Relaxed structures from a DFT study of a regular O atom near the interface of amorphous Al2O3 on amorphous In3GaZn2O8

They can include metastable forms and reference structures, such as a clean host or a free molecule. Learned potentials proposed many of the starting structures, and made any amorphous part.

A reaction's end (Al52Ga10HIn30O158Zn20, charge +1), relaxed in HSE06:
271
Lattice="11 0 0 0 11 0 0 0 26.1985" pbc="T T T"
O 0.316 10.042 0.21
In 8.238 3.555 0.337
O 7.608 9.525 0.257
O 5.533 7.255 0.608
In 2.592 3.75 0.656
Zn 3.549 0.395 0.782
Zn 7.465 0.362 1.115
O 9.287 5.111 1.071
Ga 5.756 5.347 1.055
In 3.449 7.442 1.118
O 1.316 7.703 1.123
In 9.438 9.031 1.064
O 5.993 3.224 1.151
O 3.878 5.24 1.397
In 0.127 5.983 1.429
Zn 10.985 2.394 1.62
O 9.072 2.167 1.654
O 3.292 9.684 1.724
O 3.297 2.056 1.913
Zn 1.345 9.723 1.95
O 1.023 3.935 2.264
O 5.987 0.158 2.409
O 9.479 7.459 2.396
O 8.875 10.513 2.515
O 0.864 0.789 2.571
O 6.539 5.707 2.746
Zn 8.478 5.704 2.745
In 5.383 2.108 2.778
O 3.901 7.256 3.158
Zn 4.141 5.165 3.43
Ga 10.326 0.067 3.515
Ga 2.349 1.545 3.481
Zn 8.866 2.698 3.52
O 0.583 6.477 3.603
O 0.243 9.426 3.622
In 4.241 9.419 3.592
O 7.173 1.964 3.989
O 9.444 4.465 4.028
Ga 10.21 7.703 4.114
O 4.758 3.501 4.154
O 6.12 8.931 4.202
In 7.229 10.701 4.214
O 3.567 0.359 4.254
In 0.653 4.407 4.313
Zn 2.316 7.077 4.328
O 10.024 1.473 4.597
In 6.442 6.908 4.603
O 2.674 5.24 4.829
O 1.77 2.563 4.897
O 8.548 7.139 4.989
O 2.923 8.7 5.226
Zn 1.163 9.478 5.398
In 6.295 2.904 5.629
O 8.832 10.176 5.574
O 6.866 5.007 5.685
O 10.837 8.081 5.885
Zn 4.325 0.511 6.049
O 6.344 0.496 6.024
In 8.969 4.947 6.075
O 5.136 6.922 6.25
In 3.081 3.904 6.274
O 0.125 4.856 6.28
In 9.149 1.054 6.492
Zn 1.161 1.585 6.549
O 4.496 2.401 6.603
O 8.097 2.947 6.764
In 8.892 8.398 6.841
O 1.132 10.652 6.878
Zn 0.368 6.567 7.082
In 3.883 8.248 7.123
Zn 5.851 5.476 7.317
O 10.583 2.082 7.469
O 9.345 6.394 7.638
O 4.314 10.275 7.591
O 2.114 2.81 7.784
O 1.781 7.754 7.864
O 7.174 8.725 7.947
In 6.443 10.746 8.021
O 4.154 4.708 8.077
Ga 0.924 9.46 8.235
O 8.368 0.551 8.413
In 4.004 2.507 8.705
O 10.175 9.104 8.774
O 5.955 1.706 8.941
In 7.77 2.774 8.866
O 6.806 4.821 8.919
In 0.341 2.994 9.129
O 4.383 7.997 9.206
Zn 8.624 5.585 9.257
O 9.415 3.833 9.743
Zn 2.23 7.502 9.827
In 6.548 8.113 9.846
O 1.827 9.618 9.841
In 3.967 10.06 9.855
O 3.297 1.013 9.96
In 4.768 5.218 10.043
In 9.243 0.103 10.229
O 6.083 10.139 10.168
O 10.893 1.27 10.311
Ga 10.116 8.057 10.346
O 1.747 3.786 10.416
O 8.473 7.188 10.412
O 0.483 6.912 10.649
Zn 1.552 0.431 10.659
O 4.563 3.263 10.708
Zn 5.924 1.658 10.937
O 7.951 1.696 10.913
O 3.168 6.323 11.053
O 5.976 6.498 11.135
O 9.811 9.515 11.527
Ga 2.934 2.852 11.58
In 9.175 2.991 11.933
In 1.357 5.348 11.88
O 3.719 9.517 12.01
Zn 7.821 6.435 12.176
O 2.093 1.366 12.296
In 4.461 7.464 12.298
O 10.797 4.012 12.501
O 5.345 1.2 12.695
O 7.95 4.582 12.697
O 6.206 8.522 12.747
Zn 5.51 10.312 12.79
O 2.873 4.17 12.853
O 10.024 1.411 13.316
Ga 9.908 8.975 13.316
O 8.68 7.596 13.527
Ga 0.847 1.458 13.604
In 2.458 9.436 13.656
O 0.608 8.392 13.756
O 0.857 5.686 14.037
O 3.393 7.523 14.015
Ga 5.899 1.994 14.224
Al 10.958 4.22 14.229
O 5.635 3.843 14.274
Al 7.43 4.199 14.326
Zn 3.809 4.449 14.41
O 7.704 2.416 14.468
O 1.362 10.961 14.549
In 7.12 8.53 14.612
O 6.348 10.475 14.69
O 0.958 2.88 14.761
O 9.413 9.944 14.838
Al 0.734 7.104 14.976
In 9.16 1.092 15.225
O 9.516 4.439 15.254
O 7.284 5.661 15.413
O 3.069 9.383 15.729
O 4.045 5.777 15.92
O 10.193 7.266 15.887
Al 3.63 7.633 15.857
O 5.257 1.569 15.956
Al 8.963 5.984 16.023
O 5.622 7.68 15.959
O 1.917 6.892 16.233
Al 1.827 10.533 16.249
Al 6.155 0.065 16.314
O 3.023 3.537 16.288
Al 9.76 8.975 16.319
Al 5.752 5.864 16.428
Al 1.242 2.645 16.527
O 8.072 8.475 16.637
O 10.406 2.061 16.708
Al 2.383 5.207 16.713
O 7.837 0.412 16.794
O 2.075 1.141 16.875
O 0.299 9.727 16.925
Al 4.548 2.879 16.961
O 0.677 4.336 17.039
Al 9.783 3.64 17.293
O 5.724 4.197 17.254
O 5.503 9.854 17.417
Al 6.529 8.279 17.504
O 8.893 5.223 17.627
O 8.044 2.927 17.783
O 3.853 7.755 17.882
O 6.605 6.427 17.987
Al 7.261 4.48 18.128
O 2.595 10.272 18.232
Al 7.919 1.279 18.322
Al 4.08 9.409 18.343
O 4.195 2.053 18.455
O 2.552 5.317 18.466
Al 2.542 1.146 18.7
Al 0.841 9.636 18.659
O 1.437 2.594 18.782
Al 2.707 6.973 18.972
O 10.208 3.53 19.132
Al 1.09 4.392 19.059
O 6.467 0.666 19.157
O 1.335 8.029 19.186
O 10.149 9.117 19.248
O 6.798 8.567 19.263
O 9.312 0.923 19.354
O 0.05 5.79 19.447
O 0.768 0.236 19.527
Al 10.873 1.89 19.486
Al 7.206 6.84 19.701
O 7.475 4.776 19.886
Al 9.432 5.071 19.896
Al 10.654 7.468 19.898
Al 5.053 1.587 19.955
O 8.917 6.842 20.026
O 4.529 9.4 20.149
Al 6.36 10.058 20.248
Al 9.463 10.382 20.223
O 3.346 0.913 20.398
O 3.441 6.796 20.57
O 5.892 2.894 20.949
O 1.83 4.338 20.913
O 5.936 6.444 20.904
O 7.949 10.226 21.028
O 0.424 1.934 21.24
Al 6.14 4.693 21.323
Al 4.825 7.814 21.308
Al 0.916 0.222 21.407
O 5.578 0.415 21.38
O 2.038 9.862 21.528
Al 3.755 10.506 21.463
O 9.822 4.663 21.593
O 0.124 7.459 21.617
Al 2.937 5.511 21.662
O 10.378 10.441 21.705
Al 1.333 3.123 22.08
O 6.127 8.832 22.056
Al 6.55 1.745 22.195
O 4.354 4.576 22.259
Al 1.657 8.184 22.36
Al 0.083 5.778 22.484
O 3.578 8.323 22.563
Al 7.562 9.605 22.623
O 8.155 2.348 22.683
O 1.864 6.336 22.801
O 7.149 4.87 22.861
O 2.7 2.41 23.029
Al 8.828 4.171 22.981
O 0.594 4.07 23.328
O 3.924 10.925 23.263
O 0.937 0.418 23.417
O 8.984 8.937 23.431
Al 10.45 10.046 23.404
O 7.095 0.114 23.544
Al 4.128 3.334 23.499
O 5.509 2.169 23.645
O 9.744 5.912 23.706
O 0.726 8.826 23.849
Al 2.568 0.83 23.86
O 5.011 6.541 24.064
Al 5.416 0.214 24.186
Al 8.474 1.48 24.227
Al 6.535 5.829 24.239
Al 4.048 7.916 24.172
Al 9.227 7.423 24.363
O 9.787 0.333 24.573
O 9.323 3.4 24.604
O 7.517 7.221 24.808
O 5.258 9.258 24.937
Al 0.065 3.82 24.967
O 4.05 3.405 25.278
Al 0.467 0.593 25.369
O 2.804 8.105 25.364
O 2.279 0.585 25.538
O 7.403 1.812 25.624
O 6.616 4.747 25.63
Al 0.981 8.409 25.607
Al 5.632 2.528 25.695
H 4.709 9.585 25.669
O 5.063 0.797 25.808
O 10.245 7.741 25.756
O 0.401 2.306 25.873
Al 6.58 8.272 25.875
O 1.035 4.91 25.969

A reaction's end (Al52Ga10HIn30O158Zn20, charge +1), relaxed in HSE06:
271
Lattice="11 0 0 0 11 0 0 0 26.1985" pbc="T T T"
In 8.321 3.674 0.184
O 0.404 10.091 0.189
O 7.401 9.268 0.504
In 2.602 3.679 0.63
O 5.479 7.092 0.624
Zn 3.613 0.303 0.717
O 9.318 5.208 1.038
O 5.965 3.18 1.116
Ga 5.709 5.217 1.067
In 3.436 7.413 1.094
O 1.29 7.704 1.135
In 9.455 9.048 1.118
H 6.873 9.733 1.192
Zn 7.771 0.914 1.333
O 3.831 5.17 1.441
In 0.195 5.935 1.459
Zn 0.015 2.384 1.597
O 9.069 2.361 1.669
O 3.296 9.668 1.748
O 3.311 1.998 1.9
Zn 1.354 9.759 1.938
O 6.217 0.159 2.275
O 1.016 3.922 2.291
O 8.986 10.626 2.392
O 9.392 7.516 2.475
O 0.875 0.808 2.59
In 5.354 2.049 2.732
Zn 8.457 5.734 2.694
O 6.527 5.644 2.755
O 3.865 7.224 3.155
Zn 4.098 5.107 3.426
Ga 10.361 0.083 3.55
Ga 2.383 1.538 3.478
Zn 8.847 2.775 3.574
O 0.554 6.467 3.615
In 4.182 9.345 3.625
O 0.246 9.434 3.623
O 7.165 1.954 3.952
O 9.432 4.526 4.032
O 4.737 3.439 4.131
Ga 10.18 7.689 4.142
O 6.112 8.921 4.124
O 3.659 0.363 4.212
In 7.206 10.696 4.213
In 0.638 4.383 4.335
Zn 2.29 7.05 4.328
O 10.011 1.514 4.582
In 6.424 6.886 4.573
O 2.658 5.219 4.838
O 1.784 2.534 4.904
O 8.511 7.14 5.047
O 2.895 8.677 5.239
Zn 1.139 9.462 5.401
O 8.851 10.187 5.499
In 6.278 2.905 5.597
O 6.834 4.998 5.677
O 10.817 8.076 5.894
Zn 4.329 0.516 6.043
O 6.351 0.492 6.011
In 8.942 4.982 6.078
O 5.138 6.945 6.239
In 3.076 3.893 6.285
O 0.105 4.852 6.292
In 9.138 1.065 6.471
Zn 1.163 1.572 6.556
O 4.498 2.399 6.608
O 8.086 2.951 6.735
In 8.877 8.405 6.848
O 1.136 10.643 6.87
Zn 0.356 6.561 7.103
In 3.877 8.249 7.135
Zn 5.834 5.484 7.308
O 10.58 2.066 7.464
O 4.307 10.281 7.578
O 9.345 6.403 7.654
O 2.111 2.799 7.784
O 1.775 7.755 7.86
O 7.166 8.739 7.946
In 6.429 10.755 8.021
O 4.145 4.717 8.075
Ga 0.922 9.462 8.235
O 8.364 0.543 8.378
In 4.002 2.514 8.711
In 7.764 2.778 8.841
O 10.168 9.118 8.764
O 5.953 1.711 8.928
O 6.8 4.824 8.904
In 0.341 2.997 9.12
O 4.378 8.015 9.209
Zn 8.616 5.584 9.264
O 9.412 3.83 9.71
Zn 2.235 7.511 9.823
O 1.823 9.624 9.838
In 6.549 8.132 9.857
In 3.964 10.071 9.864
O 3.293 1.019 9.96
In 4.777 5.216 10.045
In 9.249 0.098 10.194
O 6.08 10.158 10.157
O 10.891 1.273 10.296
Ga 10.116 8.059 10.335
O 1.775 3.781 10.39
O 8.471 7.198 10.399
O 0.483 6.911 10.617
Zn 1.546 0.436 10.659
O 4.575 3.262 10.703
Zn 5.937 1.655 10.932
O 7.955 1.685 10.876
O 3.175 6.331 11.044
O 5.974 6.511 11.125
O 9.813 9.521 11.506
Ga 2.944 2.846 11.577
In 1.374 5.348 11.847
In 9.172 2.982 11.902
O 3.715 9.534 12.01
Zn 7.825 6.431 12.16
O 2.09 1.367 12.292
In 4.46 7.48 12.292
O 10.816 4 12.424
O 7.92 4.564 12.614
O 5.341 1.223 12.691
O 6.205 8.543 12.722
O 2.883 4.17 12.843
Zn 5.503 10.334 12.813
O 10.014 1.417 13.294
Ga 9.901 8.987 13.298
O 8.676 7.604 13.5
Ga 0.833 1.466 13.591
O 0.605 8.405 13.731
In 2.449 9.454 13.653
O 0.847 5.697 13.986
O 3.39 7.535 14.005
Al 10.935 4.236 14.149
Ga 5.898 2.049 14.205
O 5.669 3.89 14.256
Al 7.507 4.229 14.296
O 7.707 2.426 14.441
Zn 3.84 4.488 14.381
O 1.348 10.978 14.549
In 7.11 8.518 14.597
O 0.925 2.905 14.731
O 6.349 10.467 14.68
O 9.414 9.956 14.818
Al 0.728 7.107 14.941
O 9.427 4.506 15.031
In 9.14 1.099 15.207
O 7.268 5.711 15.366
O 3.048 9.392 15.719
O 5.251 1.587 15.928
O 4.043 5.784 15.911
O 10.188 7.272 15.855
Al 3.624 7.644 15.851
Al 8.962 5.979 15.952
O 5.611 7.694 15.951
O 1.905 6.885 16.202
Al 6.148 0.079 16.294
O 3.006 3.543 16.272
Al 9.754 8.98 16.296
Al 1.811 10.545 16.253
Al 5.758 5.873 16.403
Al 1.212 2.661 16.49
O 8.067 8.498 16.618
O 10.376 2.088 16.68
Al 2.372 5.207 16.692
O 7.826 0.429 16.788
O 2.038 1.161 16.874
Al 4.54 2.89 16.944
O 0.277 9.742 16.926
O 0.643 4.329 17.046
O 5.731 4.202 17.232
Al 9.774 3.601 17.403
O 5.493 9.87 17.398
O 8.89 5.184 17.534
Al 6.528 8.297 17.488
O 8.038 2.914 17.837
O 3.84 7.778 17.854
O 6.619 6.432 17.969
Al 7.265 4.487 18.112
O 2.579 10.287 18.212
Al 7.913 1.257 18.34
Al 4.073 9.431 18.331
O 4.194 2.053 18.435
O 2.539 5.329 18.442
Al 2.535 1.158 18.696
Al 0.823 9.647 18.66
O 1.421 2.595 18.81
Al 2.695 6.989 18.933
Al 1.101 4.396 19.072
O 1.316 8.028 19.145
O 6.463 0.643 19.168
O 10.192 3.522 19.198
O 6.811 8.578 19.244
O 10.145 9.123 19.272
O 9.321 0.919 19.366
Al 10.883 1.881 19.538
O 0.037 5.775 19.47
O 0.772 0.231 19.56
Al 7.211 6.851 19.684
Al 5.056 1.582 19.938
O 7.491 4.783 19.872
Al 10.662 7.471 19.902
Al 9.43 5.075 19.971
O 8.92 6.843 20.038
O 4.52 9.416 20.129
Al 6.366 10.041 20.272
Al 9.474 10.388 20.255
O 3.352 0.917 20.388
O 3.435 6.819 20.523
O 5.883 2.9 20.926
O 1.86 4.338 20.878
O 5.932 6.448 20.874
O 7.959 10.247 21.059
O 0.442 1.934 21.278
Al 6.118 4.698 21.294
Al 4.81 7.819 21.268
O 5.566 0.426 21.396
Al 0.94 0.22 21.451
Al 3.781 10.525 21.476
Al 2.947 5.534 21.618
O 0.162 7.466 21.605
O 2.069 9.866 21.553
O 9.801 4.67 21.669
O 10.397 10.444 21.735
O 6.136 8.838 21.953
Al 1.405 3.122 22.062
Al 6.442 1.774 22.24
O 4.365 4.624 22.214
Al 1.693 8.181 22.371
Al 0.133 5.795 22.527
O 3.611 8.293 22.567
Al 7.543 9.566 22.621
O 8.135 2.208 22.703
O 7.175 4.829 22.809
O 1.908 6.343 22.78
Al 8.763 3.962 22.901
O 2.785 2.421 22.982
O 0.699 4.08 23.306
O 3.965 10.914 23.293
O 0.995 0.439 23.448
O 8.962 8.914 23.435
Al 10.449 9.995 23.415
Al 4.145 3.428 23.508
O 7.036 0.007 23.643
O 5.598 2.417 23.671
O 10.003 6.021 23.841
Al 2.645 0.882 23.877
O 0.736 8.817 23.851
O 5.037 6.488 24.1
Al 8.349 1.233 24.214
Al 6.56 5.76 24.203
Al 4.089 7.905 24.195
Al 9.254 7.429 24.399
Al 5.378 10.78 24.373
O 9.353 3.543 24.538
O 9.784 0.268 24.572
O 7.555 7.13 24.818
O 5.332 9.083 24.838
Al 0.08 3.909 24.915
Al 0.501 0.632 25.325
O 4.025 3.421 25.282
O 2.781 8.038 25.351
O 2.311 0.737 25.559
Al 5.655 2.515 25.598
O 6.609 4.674 25.594
Al 0.99 8.43 25.614
O 7.492 1.82 25.65
O 5.094 0.795 25.76
O 0.314 2.34 25.843
O 10.196 7.887 25.798
Al 6.427 8.086 25.788
O 1.078 4.9 25.989
